Relaxed surfaces of PTe23Mg2Sn10In12 (Imm2)

Miller indices refer to the conventional cell with roughly a = 8.8 Å, b = 12.4 Å, c = 26.4 Å. A slab's termination, or an adsorbate's site, needn't be the most stable one. Unless it was free, the lattice is the bulk crystal's, which may come from another functional.

A (103) slab (24 In, 4 Mg, 2 P, 20 Sn and 46 Te atoms), relaxed in RPBE with the first 48 atoms held:
96
Lattice="12.7236 0 0 -6.3618 19.1431 0 0 0 24.27" pbc="T T F"
Mg 6.362 6.396 9.947
Te 6.362 9.417 10.225
Sn 3.207 9.537 10.344
Sn 9.516 9.537 10.344
Sn 6.362 12.776 10.3
Te 3.179 0.028 10.39
Te 9.545 0.028 10.39
In 0 0.056 10.428
Te 0 3.234 10.422
In 3.212 3.213 10.401
In 9.512 3.213 10.401
In 0 6.404 10.355
Te 3.385 6.389 10.393
Te 9.339 6.389 10.393
Te 0 9.546 10.353
Te -3.178 12.775 10.385
In 0 12.776 10.437
Te 3.178 12.775 10.385
Sn -3.177 15.974 10.4
Te 0 16.002 10.428
Sn 3.177 15.974 10.4
Te 6.362 15.957 10.383
Te 6.362 3.371 10.558
Sn 6.362 0.044 10.719
Te 0 0.038 13.602
Sn 3.44 0.029 13.593
P 6.362 0.007 13.571
Sn 9.284 0.029 13.593
Mg 6.362 2.764 13.584
In 0 3.172 13.592
Te 3.385 3.21 13.577
Te 9.339 3.21 13.577
Te 0 6.368 13.551
In 3.22 6.402 13.585
Te 6.362 6.396 13.579
In 9.504 6.402 13.585
Sn 6.362 9.498 13.583
Te -3.178 9.583 13.582
In 0 9.635 13.583
Te 3.178 9.583 13.582
In -3.153 12.773 13.574
Te 0 12.758 13.56
In 3.153 12.773 13.574
Te 6.362 12.83 13.632
Te -3.183 15.969 13.597
Te 3.183 15.969 13.597
In 6.362 16.008 13.626
Sn 0 16.298 13.613
Te 0 18.876 6.853
Te 0 13.004 6.977
Te 3.152 3.113 7.102
Te 9.571 3.113 7.102
Te 3.541 9.545 7.134
Te 9.182 9.545 7.134
In 0 9.574 7.074
Te 6.362 12.951 7.135
Te -3.148 16.053 7.102
Te 3.148 16.053 7.102
Te 0 0.241 7.161
Te 0 6.261 7.285
In -3.183 12.835 7.318
In 3.183 12.835 7.318
Sn 6.362 15.945 7.349
In 3.292 0.033 7.384
In 9.431 0.033 7.384
Sn 6.362 3.56 7.436
P 6.362 6.219 7.356
Sn 3.499 6.382 7.37
Sn 9.225 6.382 7.37
Mg 6.362 8.873 7.442
In 0 16.001 7.434
In 0 3.245 7.462
Mg 6.362 0.049 16.223
Te 6.362 3.021 16.528
Sn 3.219 3.136 16.574
Sn 9.505 3.136 16.574
In 0 6.327 16.611
Sn 6.362 6.433 16.559
Sn 3.182 9.548 16.599
Sn 9.542 9.548 16.599
Sn 0 12.747 16.601
In 6.362 19.12 16.625
Te 3.387 0.041 16.741
Te 9.337 0.041 16.741
Te 0 3.113 16.745
Te 6.362 9.601 16.731
Te 0 9.657 16.738
In 6.362 12.884 16.67
In -3.174 15.956 16.667
In 3.174 15.956 16.667
Te 3.172 6.426 16.829
Te 9.551 6.426 16.829
Te 0 16.274 16.795
Te -3.182 12.846 16.866
Te 3.182 12.846 16.866
Te 6.362 16.034 17.035

A (103) slab (24 In, 4 Mg, 2 P, 20 Sn and 46 Te atoms), relaxed in RPBE with the first 49 atoms held:
96
Lattice="12.7236 0 0 -6.3618 19.1431 0 0 0 24.27" pbc="T T F"
Te 6.362 16.034 5.985
Te 3.172 6.426 6.191
Te 9.551 6.426 6.191
Te -3.182 12.846 6.154
Te 3.182 12.846 6.154
Te 0 16.274 6.225
Te 3.387 0.041 6.279
Te 9.337 0.041 6.279
Te 0 3.113 6.275
Te 6.362 9.601 6.289
Te 0 9.657 6.282
In 6.362 12.884 6.35
Sn 3.219 3.136 6.446
Sn 9.505 3.136 6.446
In 0 6.327 6.409
Sn 3.182 9.548 6.421
Sn 9.542 9.548 6.421
Sn 0 12.747 6.419
In -3.174 15.956 6.353
In 3.174 15.956 6.353
In 6.362 19.12 6.395
Te 6.362 3.021 6.492
Sn 6.362 6.433 6.461
Mg 6.362 0.049 6.797
Te 0 0.038 9.418
Sn 3.44 0.029 9.427
P 6.362 0.007 9.449
Sn 9.284 0.029 9.427
Mg 6.362 2.764 9.436
In 0 3.172 9.428
Te 3.385 3.21 9.443
Te 9.339 3.21 9.443
In 3.22 6.402 9.435
Te 6.362 6.396 9.441
In 9.504 6.402 9.435
Sn 6.362 9.498 9.437
Te -3.178 9.583 9.438
In 0 9.635 9.437
Te 3.178 9.583 9.438
In -3.153 12.773 9.446
In 3.153 12.773 9.446
Te 6.362 12.83 9.388
Te -3.183 15.969 9.423
Te 3.183 15.969 9.423
In 6.362 16.008 9.394
Sn 0 16.298 9.407
Te 0 6.368 9.469
Te 0 12.758 9.46
Sn 6.362 0.044 12.301
Te 6.362 3.365 12.593
Te 3.172 0.034 12.697
Te 9.552 0.034 12.697
Te 0 3.311 12.682
Te 6.362 9.407 12.738
Te 0 15.964 12.712
Te -3.174 12.759 12.777
Te 3.174 12.759 12.777
Te 6.362 16.007 12.825
In 0 0.148 12.863
Te 3.34 6.394 12.86
Te 9.384 6.394 12.86
Sn -3.175 15.978 12.93
Sn 3.175 15.978 12.93
In 3.19 3.224 12.964
In 9.533 3.224 12.964
Te 0 9.531 12.953
Sn 6.362 12.804 12.994
In 0 6.455 13.115
In 0 12.705 13.127
Mg 6.362 6.372 13.154
Sn 3.228 9.558 13.16
Sn 9.496 9.558 13.16
Mg 6.362 8.865 15.573
In 3.321 0.061 15.708
In 9.403 0.061 15.708
In 0 3.262 15.673
Sn 6.362 3.551 15.688
In 0 16.061 15.686
P 6.362 6.214 15.759
In -3.199 12.861 15.85
In 3.199 12.861 15.85
Sn 6.362 15.996 15.824
Sn 3.531 6.363 15.86
Sn 9.193 6.363 15.86
Te 0 0.267 16.038
Te 3.157 3.119 16.119
Te 9.567 3.119 16.119
Te 6.362 12.976 16.078
Te -3.137 16.088 16.065
Te 3.137 16.088 16.065
Te 0 6.219 16.154
In 0 9.526 16.198
Te 3.615 9.569 16.183
Te 9.109 9.569 16.183
Te 0 13.055 16.292
Te 0 18.923 16.301

A (103) slab with H added as an adsorbate (1 H, 24 In, 4 Mg, 2 P, 20 Sn and 46 Te atoms), relaxed in RPBE with the first 49 atoms held:
97
Lattice="12.7236 0 0 -6.3618 19.1431 0 0 0 24.27" pbc="T T F"
Te 6.362 16.034 5.985
Te 3.172 6.426 6.191
Te 9.551 6.426 6.191
Te -3.182 12.846 6.154
Te 3.182 12.846 6.154
Te 0 16.274 6.225
Te 3.387 0.041 6.279
Te 9.337 0.041 6.279
Te 0 3.113 6.275
Te 6.362 9.601 6.289
Te 0 9.657 6.282
In 6.362 12.884 6.35
Sn 3.219 3.136 6.446
Sn 9.505 3.136 6.446
In 0 6.327 6.409
Sn 3.182 9.548 6.421
Sn 9.542 9.548 6.421
Sn 0 12.747 6.419
In -3.174 15.956 6.353
In 3.174 15.956 6.353
In 6.362 19.12 6.395
Te 6.362 3.021 6.492
Sn 6.362 6.433 6.461
Mg 6.362 0.049 6.797
Te 0 0.038 9.418
Sn 3.44 0.029 9.427
P 6.362 0.007 9.449
Sn 9.284 0.029 9.427
Mg 6.362 2.764 9.436
In 0 3.172 9.428
Te 3.385 3.21 9.443
Te 9.339 3.21 9.443
In 3.22 6.402 9.435
Te 6.362 6.396 9.441
In 9.504 6.402 9.435
Sn 6.362 9.498 9.437
Te -3.178 9.583 9.438
In 0 9.635 9.437
Te 3.178 9.583 9.438
In -3.153 12.773 9.446
In 3.153 12.773 9.446
Te 6.362 12.83 9.388
Te -3.183 15.969 9.423
Te 3.183 15.969 9.423
In 6.362 16.008 9.394
Sn 0 16.298 9.407
Te 0 6.368 9.469
Te 0 12.758 9.46
Sn 6.362 0.044 12.301
Mg 6.362 6.453 12.449
Te 3.164 0.064 12.682
Te 9.56 0.064 12.682
Te 0 3.338 12.691
Te 6.362 3.457 12.651
Te 6.362 9.384 12.747
Te 0 16.016 12.718
In 0 0.191 12.837
Te -3.169 12.812 12.817
Te 3.169 12.812 12.817
Te 6.362 16.034 12.844
Te 3.408 6.438 12.947
Te 9.316 6.438 12.947
In 3.189 3.264 12.975
In 9.535 3.264 12.975
Te 0 9.627 12.999
Sn 6.362 12.928 13.032
Sn -3.164 16.022 12.966
Sn 3.164 16.022 12.966
In 0 6.515 13.147
Sn 3.232 9.622 13.218
Sn 9.492 9.622 13.218
In 0 12.731 13.206
Mg 6.362 8.837 15.556
In 3.302 0.112 15.682
In 9.422 0.112 15.682
In 0 3.286 15.673
Sn 6.362 3.349 15.7
In 0 16.177 15.726
Sn 6.362 16.089 15.839
Sn 3.471 6.369 15.915
Sn 9.252 6.369 15.915
P 6.362 6.171 15.975
In -3.198 12.868 15.953
In 3.198 12.868 15.953
Te 0 0.346 16.055
Te 3.173 3.148 16.147
Te 9.55 3.148 16.147
Te 6.362 13.09 16.123
Te -3.138 16.201 16.098
Te 3.138 16.201 16.098
Te 6.362 0.007 16.192
In 0 9.586 16.241
Te 3.643 9.593 16.23
Te 9.08 9.593 16.23
Te 0 6.155 16.253
Te 0 12.997 16.297
H 6.362 6.167 17.408

A (103) slab with H added as an adsorbate (1 H, 24 In, 4 Mg, 2 P, 20 Sn and 46 Te atoms), relaxed in RPBE with the first 49 atoms held:
97
Lattice="12.7236 0 0 -6.3618 19.1431 0 0 0 24.27" pbc="T T F"
Te 6.362 16.034 5.985
Te 3.172 6.426 6.191
Te 9.551 6.426 6.191
Te -3.182 12.846 6.154
Te 3.182 12.846 6.154
Te 0 16.274 6.225
Te 3.387 0.041 6.279
Te 9.337 0.041 6.279
Te 0 3.113 6.275
Te 6.362 9.601 6.289
Te 0 9.657 6.282
In 6.362 12.884 6.35
Sn 3.219 3.136 6.446
Sn 9.505 3.136 6.446
In 0 6.327 6.409
Sn 3.182 9.548 6.421
Sn 9.542 9.548 6.421
Sn 0 12.747 6.419
In -3.174 15.956 6.353
In 3.174 15.956 6.353
In 6.362 19.12 6.395
Te 6.362 3.021 6.492
Sn 6.362 6.433 6.461
Mg 6.362 0.049 6.797
Te 0 0.038 9.418
Sn 3.44 0.029 9.427
P 6.362 0.007 9.449
Sn 9.284 0.029 9.427
Mg 6.362 2.764 9.436
In 0 3.172 9.428
Te 3.385 3.21 9.443
Te 9.339 3.21 9.443
In 3.22 6.402 9.435
Te 6.362 6.396 9.441
In 9.504 6.402 9.435
Sn 6.362 9.498 9.437
Te -3.178 9.583 9.438
In 0 9.635 9.437
Te 3.178 9.583 9.438
In -3.153 12.773 9.446
In 3.153 12.773 9.446
Te 6.362 12.83 9.388
Te -3.183 15.969 9.423
Te 3.183 15.969 9.423
In 6.362 16.008 9.394
Sn 0 16.298 9.407
Te 0 6.368 9.469
Te 0 12.758 9.46
Sn 6.362 0.044 12.301
Te 6.362 3.448 12.595
Te 0 3.368 12.739
Te 6.362 9.396 12.718
Te 3.195 0.081 12.765
Te 9.528 0.081 12.765
In 0 0.159 12.803
Te -3.179 12.821 12.782
Te 3.179 12.821 12.782
Te 0 16.04 12.765
Te 3.3 6.442 12.875
Te 9.424 6.442 12.875
Te 0 9.53 12.893
Te 6.362 16.027 12.865
In 3.203 3.263 13.013
In 9.52 3.263 13.013
Sn 6.362 12.879 12.982
Sn -3.162 16.021 13.006
Sn 3.162 16.021 13.006
In 0 12.675 13.098
Mg 6.362 6.419 13.157
In 0 6.478 13.195
Sn 3.244 9.603 13.164
Sn 9.48 9.603 13.164
Mg 6.362 8.952 15.568
In 0 3.314 15.731
Sn 6.362 3.663 15.701
In 3.109 0.095 15.823
In 9.615 0.095 15.823
P 6.362 6.315 15.765
In 0 15.844 15.794
Sn 3.543 6.386 15.869
Sn 9.181 6.386 15.869
In -3.19 12.804 15.869
In 3.19 12.804 15.869
Sn 6.362 15.983 15.859
Te 3.18 3.254 16.149
Te 9.544 3.254 16.149
In 0 9.483 16.111
Te 6.362 12.992 16.068
Te -3.137 16.043 16.128
Te 3.137 16.043 16.128
Te 0 0.365 16.204
Te 0 6.228 16.235
Te 3.607 9.654 16.187
Te 9.117 9.654 16.187
Te 0 19.05 16.166
Te 0 12.719 16.276
H 0 19.019 17.847

A (103) slab (24 In, 4 Mg, 2 P, 20 Sn and 46 Te atoms), relaxed in RPBE with the first 49 atoms held:
96
Lattice="12.7236 0 0 -6.3618 19.1431 0 0 0 24.27" pbc="T T F"
Te 6.362 16.034 5.985
Te 3.172 6.426 6.191
Te 9.551 6.426 6.191
Te -3.182 12.846 6.154
Te 3.182 12.846 6.154
Te 0 16.274 6.225
Te 3.387 0.041 6.279
Te 9.337 0.041 6.279
Te 0 3.113 6.275
Te 6.362 9.601 6.289
Te 0 9.657 6.282
In 6.362 12.884 6.35
Sn 3.219 3.136 6.446
Sn 9.505 3.136 6.446
In 0 6.327 6.409
Sn 3.182 9.548 6.421
Sn 9.542 9.548 6.421
Sn 0 12.747 6.419
In -3.174 15.956 6.353
In 3.174 15.956 6.353
In 6.362 19.12 6.395
Te 6.362 3.021 6.492
Sn 6.362 6.433 6.461
Mg 6.362 0.049 6.797
Te 0 0.038 9.418
Sn 3.44 0.029 9.427
P 6.362 0.007 9.449
Sn 9.284 0.029 9.427
Mg 6.362 2.764 9.436
In 0 3.172 9.428
Te 3.385 3.21 9.443
Te 9.339 3.21 9.443
In 3.22 6.402 9.435
Te 6.362 6.396 9.441
In 9.504 6.402 9.435
Sn 6.362 9.498 9.437
Te -3.178 9.583 9.438
In 0 9.635 9.437
Te 3.178 9.583 9.438
In -3.153 12.773 9.446
In 3.153 12.773 9.446
Te 6.362 12.83 9.388
Te -3.183 15.969 9.423
Te 3.183 15.969 9.423
In 6.362 16.008 9.394
Sn 0 16.298 9.407
Te 0 6.368 9.469
Te 0 12.758 9.46
Sn 6.362 0.044 12.301
Te 6.362 3.381 12.573
Te 3.166 0.046 12.678
Te 9.558 0.046 12.678
Te 0 3.345 12.686
Te 6.362 9.391 12.744
Te 0 15.967 12.724
Te -3.174 12.783 12.826
Te 3.174 12.783 12.826
Te 6.362 16.023 12.847
In 0 0.182 12.856
Te 3.332 6.419 12.883
Te 9.392 6.419 12.883
In 3.194 3.26 12.957
In 9.529 3.26 12.957
Te 0 9.566 13.018
Sn 6.362 12.858 13.03
Sn -3.173 15.993 12.951
Sn 3.173 15.993 12.951
Mg 6.362 6.388 13.134
In 0 6.486 13.198
Sn 3.243 9.588 13.209
Sn 9.48 9.588 13.209
In 0 12.696 13.186
Mg 6.362 8.836 15.574
In 3.338 0.106 15.656
In 9.386 0.106 15.656
In 0 3.267 15.672
Sn 6.362 3.509 15.672
P 6.362 6.18 15.731
In 0 16.102 15.683
Sn 6.362 16.053 15.841
Sn 3.56 6.366 15.879
Sn 9.164 6.366 15.879
Te 0 0.322 16.036
In -3.206 12.875 15.959
In 3.206 12.875 15.959
Te 3.173 3.108 16.13
Te 9.55 3.108 16.13
Te 6.362 13.042 16.129
Te -3.127 16.207 16.084
Te 3.127 16.207 16.084
Te 0 6.149 16.236
Te 3.637 9.552 16.224
Te 9.087 9.552 16.224
In 0 9.528 16.257
Te 0 13.07 16.314
Te 0 18.976 16.279

A (103) slab with OH added as an adsorbate (1 H, 24 In, 4 Mg, 1 O, 2 P, 20 Sn and 46 Te atoms), relaxed in RPBE with the first 49 atoms held:
98
Lattice="12.7236 0 0 -6.3618 19.1431 0 0 0 24.27" pbc="T T F"
Te 6.362 16.034 5.985
Te 3.172 6.426 6.191
Te 9.551 6.426 6.191
Te -3.182 12.846 6.154
Te 3.182 12.846 6.154
Te 0 16.274 6.225
Te 3.387 0.041 6.279
Te 9.337 0.041 6.279
Te 0 3.113 6.275
Te 6.362 9.601 6.289
Te 0 9.657 6.282
In 6.362 12.884 6.35
Sn 3.219 3.136 6.446
Sn 9.505 3.136 6.446
In 0 6.327 6.409
Sn 3.182 9.548 6.421
Sn 9.542 9.548 6.421
Sn 0 12.747 6.419
In -3.174 15.956 6.353
In 3.174 15.956 6.353
In 6.362 19.12 6.395
Te 6.362 3.021 6.492
Sn 6.362 6.433 6.461
Mg 6.362 0.049 6.797
Te 0 0.038 9.418
Sn 3.44 0.029 9.427
P 6.362 0.007 9.449
Sn 9.284 0.029 9.427
Mg 6.362 2.764 9.436
In 0 3.172 9.428
Te 3.385 3.21 9.443
Te 9.339 3.21 9.443
In 3.22 6.402 9.435
Te 6.362 6.396 9.441
In 9.504 6.402 9.435
Sn 6.362 9.498 9.437
Te -3.178 9.583 9.438
In 0 9.635 9.437
Te 3.178 9.583 9.438
In -3.153 12.773 9.446
In 3.153 12.773 9.446
Te 6.362 12.83 9.388
Te -3.183 15.969 9.423
Te 3.183 15.969 9.423
In 6.362 16.008 9.394
Sn 0 16.298 9.407
Te 0 6.368 9.469
Te 0 12.758 9.46
Sn 6.362 0.044 12.301
Te 3.177 0.06 12.745
Te 9.542 0.075 12.729
Te -0.006 3.285 12.711
Te -3.16 12.815 12.713
Te 3.188 12.813 12.73
Te 0.014 16.041 12.708
In -0.006 0.121 12.844
Te 6.336 3.492 12.824
Te 3.239 6.419 12.771
Te 9.435 6.444 12.844
Mg 6.428 6.521 12.772
Te 6.349 9.45 12.756
Te -0.018 9.622 12.816
In 0.033 6.503 12.872
Sn 6.382 12.82 12.94
Sn 3.181 16.007 12.942
Te 6.372 15.995 12.866
In 3.156 3.211 13.006
In 9.546 3.252 13.014
In 0.025 12.748 13.026
Sn -3.183 16.003 12.953
Sn -3.145 9.6 13.088
Sn 3.242 9.584 13.114
P 6.029 6.165 15.331
Mg 6.423 9.611 15.635
Sn 3.358 6.284 15.727
In -3.175 12.815 15.743
In -0.056 16.055 15.684
In 9.464 0.028 15.814
In 0.014 3.304 15.772
Sn 9.643 6.382 15.84
In 3.216 12.795 15.781
In 3.244 0.003 15.861
Sn 6.408 3.472 15.862
Sn 6.3 16.067 15.855
Te 12.663 0.01 16.024
Te 6.424 12.618 16.007
Te -0.148 6.391 16.062
In 0.037 9.632 16.066
Te 3.472 9.703 16.145
Te 9.354 9.757 16.119
Te -3.103 15.884 16.082
Te 3.172 15.926 16.062
Te 3.118 3.223 16.186
Te 9.533 3.24 16.201
Te 0.034 13.031 16.185
Te 0.03 18.918 16.289
O 6.471 7.557 16.399
H 6.037 7.451 17.265

A (103) slab with OH added as an adsorbate (1 H, 24 In, 4 Mg, 1 O, 2 P, 20 Sn and 46 Te atoms), relaxed in RPBE with the first 72 atoms held:
98
Lattice="12.7236 0 0 -6.3618 19.1431 0 0 0 24.27" pbc="T T F"
Te 0 18.876 5.603
Te 0 13.004 5.727
In 0 9.574 5.824
Te 0 0.241 5.911
Te 3.152 3.113 5.852
Te 9.571 3.113 5.852
Te 3.541 9.545 5.884
Te 9.182 9.545 5.884
Te 6.362 12.951 5.885
Te -3.148 16.053 5.852
Te 3.148 16.053 5.852
Te 0 6.261 6.035
In 3.292 0.033 6.134
In 9.431 0.033 6.134
P 6.362 6.219 6.106
Sn 3.499 6.382 6.12
Sn 9.225 6.382 6.12
In -3.183 12.835 6.068
In 3.183 12.835 6.068
Sn 6.362 15.945 6.099
In 0 3.245 6.212
Sn 6.362 3.56 6.186
Mg 6.362 8.873 6.192
In 0 16.001 6.184
Mg 6.362 6.396 8.697
Te 6.362 9.417 8.975
Te 3.179 0.028 9.14
Te 9.545 0.028 9.14
In 0 6.404 9.105
Te 3.385 6.389 9.143
Te 9.339 6.389 9.143
Te 0 9.546 9.103
Sn 3.207 9.537 9.094
Sn 9.516 9.537 9.094
Te -3.178 12.775 9.135
Te 3.178 12.775 9.135
Sn 6.362 12.776 9.05
Sn -3.177 15.974 9.15
Sn 3.177 15.974 9.15
Te 6.362 15.957 9.133
In 0 0.056 9.178
Te 0 3.234 9.172
In 3.212 3.213 9.151
In 9.512 3.213 9.151
In 0 12.776 9.187
Te 0 16.002 9.178
Te 6.362 3.371 9.308
Sn 6.362 0.044 9.469
Sn 3.44 0.029 12.343
P 6.362 0.007 12.321
Sn 9.284 0.029 12.343
Mg 6.362 2.764 12.334
In 0 3.172 12.342
Te 3.385 3.21 12.327
Te 9.339 3.21 12.327
Te 0 6.368 12.301
In 3.22 6.402 12.335
Te 6.362 6.396 12.329
In 9.504 6.402 12.335
Sn 6.362 9.498 12.333
Te -3.178 9.583 12.332
In 0 9.635 12.333
Te 3.178 9.583 12.332
In -3.153 12.773 12.324
Te 0 12.758 12.31
In 3.153 12.773 12.324
Te -3.183 15.969 12.347
Te 3.183 15.969 12.347
Te 0 0.038 12.352
Te 6.362 12.83 12.382
In 6.362 16.008 12.376
Sn 0 16.298 12.363
Mg 6.365 0.048 14.978
In 0.002 0.03 15.345
Te 6.362 2.996 15.265
Sn 3.225 3.163 15.328
Sn 9.505 3.165 15.328
Sn 6.363 6.452 15.327
Sn 3.182 9.556 15.342
Sn 9.542 9.561 15.345
In 0 6.37 15.384
Te 0.003 9.553 15.391
In -3.154 15.988 15.439
In 3.163 15.991 15.419
Te 9.369 0.048 15.472
Te 3.357 0.054 15.471
Te 0 3.119 15.512
Te 6.364 9.589 15.45
In 6.361 12.884 15.453
Te 3.176 6.412 15.57
Te 9.549 6.406 15.569
Te -3.204 12.829 15.621
Te 0.011 16.293 15.566
Te 3.199 12.843 15.659
Te 6.353 16.118 15.714
Sn -0.005 12.77 16.004
O -0.081 12.69 18.049
H 0.81 12.698 18.439

A (103) slab with OH added as an adsorbate (1 H, 24 In, 4 Mg, 1 O, 2 P, 20 Sn and 46 Te atoms), relaxed in RPBE with the first 72 atoms held:
98
Lattice="12.7236 0 0 -6.3618 19.1431 0 0 0 24.27" pbc="T T F"
Te 0 18.876 5.603
Te 0 13.004 5.727
In 0 9.574 5.824
Te 0 0.241 5.911
Te 3.152 3.113 5.852
Te 9.571 3.113 5.852
Te 3.541 9.545 5.884
Te 9.182 9.545 5.884
Te 6.362 12.951 5.885
Te -3.148 16.053 5.852
Te 3.148 16.053 5.852
Te 0 6.261 6.035
In 3.292 0.033 6.134
In 9.431 0.033 6.134
P 6.362 6.219 6.106
Sn 3.499 6.382 6.12
Sn 9.225 6.382 6.12
In -3.183 12.835 6.068
In 3.183 12.835 6.068
Sn 6.362 15.945 6.099
In 0 3.245 6.212
Sn 6.362 3.56 6.186
Mg 6.362 8.873 6.192
In 0 16.001 6.184
Mg 6.362 6.396 8.697
Te 6.362 9.417 8.975
Te 3.179 0.028 9.14
Te 9.545 0.028 9.14
In 0 6.404 9.105
Te 3.385 6.389 9.143
Te 9.339 6.389 9.143
Te 0 9.546 9.103
Sn 3.207 9.537 9.094
Sn 9.516 9.537 9.094
Te -3.178 12.775 9.135
Te 3.178 12.775 9.135
Sn 6.362 12.776 9.05
Sn -3.177 15.974 9.15
Sn 3.177 15.974 9.15
Te 6.362 15.957 9.133
In 0 0.056 9.178
Te 0 3.234 9.172
In 3.212 3.213 9.151
In 9.512 3.213 9.151
In 0 12.776 9.187
Te 0 16.002 9.178
Te 6.362 3.371 9.308
Sn 6.362 0.044 9.469
Sn 3.44 0.029 12.343
P 6.362 0.007 12.321
Sn 9.284 0.029 12.343
Mg 6.362 2.764 12.334
In 0 3.172 12.342
Te 3.385 3.21 12.327
Te 9.339 3.21 12.327
Te 0 6.368 12.301
In 3.22 6.402 12.335
Te 6.362 6.396 12.329
In 9.504 6.402 12.335
Sn 6.362 9.498 12.333
Te -3.178 9.583 12.332
In 0 9.635 12.333
Te 3.178 9.583 12.332
In -3.153 12.773 12.324
Te 0 12.758 12.31
In 3.153 12.773 12.324
Te -3.183 15.969 12.347
Te 3.183 15.969 12.347
Te 0 0.038 12.352
Te 6.362 12.83 12.382
In 6.362 16.008 12.376
Sn 0 16.298 12.363
Mg 6.293 0.049 14.958
Te 6.415 3.014 15.265
Te 0.064 3.114 15.316
Sn 3.141 3.09 15.341
Sn 9.421 3.21 15.344
Sn 6.352 6.394 15.32
Sn 3.195 9.497 15.343
Sn -3.195 9.636 15.344
In 3.133 15.944 15.347
Te 3.429 0.06 15.422
In -0.032 6.364 15.406
Te -0.007 9.675 15.435
Sn -0.01 12.746 15.35
In 12.382 0.035 15.476
Te 6.348 9.536 15.47
In 6.331 12.769 15.457
In -3.193 15.991 15.501
Te 6.208 16.123 15.544
Te 2.991 19.116 15.48
Te 9.518 6.344 15.599
Te 3.155 6.433 15.59
Te -3.207 12.757 15.634
Te 0.098 16.268 15.554
Te 3.13 12.891 15.665
O 0.159 0.318 17.463
H -6.07 18.592 17.88

A (103) slab (24 In, 4 Mg, 2 P, 20 Sn and 46 Te atoms), relaxed in RPBE with the first 49 atoms held:
96
Lattice="12.7236 0 0 -6.3618 19.1431 0 0 0 24.27" pbc="T T F"
Te 6.362 16.034 5.985
Te 3.172 6.426 6.191
Te 9.551 6.426 6.191
Te -3.182 12.846 6.154
Te 3.182 12.846 6.154
Te 0 16.274 6.225
Te 3.387 0.041 6.279
Te 9.337 0.041 6.279
Te 0 3.113 6.275
Te 6.362 9.601 6.289
Te 0 9.657 6.282
In 6.362 12.884 6.35
Sn 3.219 3.136 6.446
Sn 9.505 3.136 6.446
In 0 6.327 6.409
Sn 3.182 9.548 6.421
Sn 9.542 9.548 6.421
Sn 0 12.747 6.419
In -3.174 15.956 6.353
In 3.174 15.956 6.353
In 6.362 19.12 6.395
Te 6.362 3.021 6.492
Sn 6.362 6.433 6.461
Mg 6.362 0.049 6.797
Te 0 0.038 9.418
Sn 3.44 0.029 9.427
P 6.362 0.007 9.449
Sn 9.284 0.029 9.427
Mg 6.362 2.764 9.436
In 0 3.172 9.428
Te 3.385 3.21 9.443
Te 9.339 3.21 9.443
In 3.22 6.402 9.435
Te 6.362 6.396 9.441
In 9.504 6.402 9.435
Sn 6.362 9.498 9.437
Te -3.178 9.583 9.438
In 0 9.635 9.437
Te 3.178 9.583 9.438
In -3.153 12.773 9.446
In 3.153 12.773 9.446
Te 6.362 12.83 9.388
Te -3.183 15.969 9.423
Te 3.183 15.969 9.423
In 6.362 16.008 9.394
Sn 0 16.298 9.407
Te 0 6.368 9.469
Te 0 12.758 9.46
Sn 6.362 0.044 12.301
Te 6.331 3.314 12.572
Te 3.155 0.014 12.704
Te -0.008 3.337 12.697
Te 3.146 19.135 12.665
In -0.045 0.179 12.811
Te 6.355 9.35 12.785
Te 3.157 12.729 12.827
Te -3.19 12.761 12.837
Te -0.029 15.919 12.757
In 9.508 3.239 12.935
Te 3.35 6.371 12.941
Te 9.358 6.393 12.923
Sn 3.162 15.931 12.926
Sn -3.19 15.958 12.937
Te 6.34 16.018 12.869
In 3.164 3.229 12.998
Te -0.005 9.523 13.03
Sn 6.34 12.871 12.974
Sn 3.237 9.521 13.222
Sn 9.493 9.539 13.209
In -0.023 12.658 13.187
Mg 6.353 6.364 13.322
In -0.009 6.461 13.333
In 3.748 0.048 15.578
In 9.468 0.05 15.608
Mg 6.368 10.011 15.573
In -0.074 3.243 15.723
Sn 6.362 3.336 15.696
In 0.034 15.997 15.695
Sn 6.347 16.202 15.846
P 6.354 5.914 15.869
Sn 9.052 6.328 15.931
Te 12.41 0.128 16.027
Sn 3.662 6.369 15.957
In -3.229 12.772 15.989
In 3.16 12.824 15.984
Te 3.111 16.145 16.048
Te 9.473 3.022 16.14
Te 6.326 12.862 16.112
Te -3.16 16.324 16.09
Te 3.103 2.834 16.182
Te 3.636 9.46 16.247
Te 9.12 9.524 16.237
Te 0.008 6.168 16.325
In -0.02 9.438 16.285
Te -0.042 13.062 16.349
Te 0.141 18.833 16.466
